Relaxed structures from a DFT study of the aqueous cleavage of the Si-As bond of Si(OH)3-AsH2 (a cluster model of arsenic-doped silicon) by HF2⁻; 3 further explicit waters

They can include metastable forms and fragments. Learned potentials proposed many of the starting structures.

The reactants' complex (1 As, 2 F, 12 H, 6 O and 1 Si atoms, charge -1, singlet), relaxed in B3LYP-D4 in a continuum of water:
22
pbc="F F F"
O 0.01 -1.894 0.356
Si -0.063 -0.714 1.501
O 1.426 -0.194 1.963
O -0.859 0.597 0.883
As -1.06 -1.703 3.398
F -0.097 0.469 -2.778
F 1.278 -1.113 -1.861
O -2.374 0.261 -1.31
O 2.739 0.655 -0.27
O 0.582 2.356 -0.807
H 0.46 -1.67 -0.496
H 2.001 0.145 1.225
H -1.511 0.428 0.149
H -2.44 -1.709 2.745
H -1.292 -0.351 4.065
H 0.584 -0.316 -2.349
H -2.745 -0.629 -1.409
H -1.613 0.292 -1.934
H 2.426 -0.046 -0.88
H 2.122 1.398 -0.466
H 0.343 1.861 -1.616
H 0.082 1.879 -0.109

The products' complex (1 As, 2 F, 12 H, 6 O and 1 Si atoms, charge -1, singlet), relaxed in B3LYP-D4 in a continuum of water:
22
pbc="F F F"
O 0.587 0.24 -1.363
Si 1.451 0.537 -0.02
O 0.547 0.552 1.321
O 2.754 -0.43 0.045
As -1.467 3.573 -0.225
F 2.105 2.012 -0.127
F -1.551 -0.829 1.318
O -2.068 0.199 -1.016
O -0.534 -3.121 0.664
O 2.127 -3.024 0.124
H -0.411 0.256 -1.304
H -0.303 -0.002 1.357
H 2.569 -1.412 0.064
H -0.277 3.939 -1.103
H -0.686 3.748 1.07
H -1.993 -0.207 -0.107
H -2.256 1.14 -0.847
H -2.011 4.997 -0.205
H -0.945 -2.243 0.909
H -1.031 -3.425 -0.11
H 2.244 -3.437 -0.745
H 1.148 -3.064 0.298

An intermediate (1 As, 2 F, 12 H, 6 O and 1 Si atoms, charge -1, singlet), relaxed in B3LYP-D4 in a continuum of water:
22
pbc="F F F"
O 1.626 -0.033 -0.287
Si 0.79 -0.738 1.001
O -0.448 -1.836 0.612
O -0.311 0.633 0.963
As 1.474 -0.31 3.263
F 1.952 -2.068 0.994
F -0.524 2.51 -2.747
O 1.803 2.565 -1.196
O -1.892 -1.496 -1.698
O -1.714 1.161 -1.2
H 2.39 -0.554 -0.572
H -0.139 -2.754 0.61
H -0.934 0.639 1.703
H 1.308 -1.738 3.765
H 0.116 0.136 3.795
H -1.059 1.888 -2.068
H 1.74 1.652 -0.832
H 1.029 2.63 -1.789
H -2.777 -1.867 -1.566
H -1.407 -1.675 -0.854
H -1.866 0.236 -1.527
H -1.16 1.019 -0.37

An intermediate (1 As, 2 F, 12 H, 6 O and 1 Si atoms, charge -1, singlet), relaxed in B3LYP-D4 in a continuum of water:
22
pbc="F F F"
O -1.426 0.043 -1.266
Si -1.228 -1.484 -0.728
O -1.994 -1.706 0.684
O 0.324 -1.941 -0.724
As 0.192 -0.718 2.913
F -2.004 -2.473 -1.743
F 2.085 -0.091 -1.022
O 0.491 0.93 -2.858
O 1.521 1.311 0.884
O -0.809 2.286 0.239
H -0.786 0.369 -1.968
H -1.476 -1.479 1.509
H 1.044 -1.252 -0.835
H 1.151 -1.776 3.458
H -0.047 -0.09 4.286
H 1.796 0.71 0.058
H 0.606 0.474 -3.705
H 1.21 0.582 -2.269
H 0.643 1.76 0.632
H 1.239 0.652 1.647
H -1.181 1.502 -0.228
H -1.351 2.391 1.037
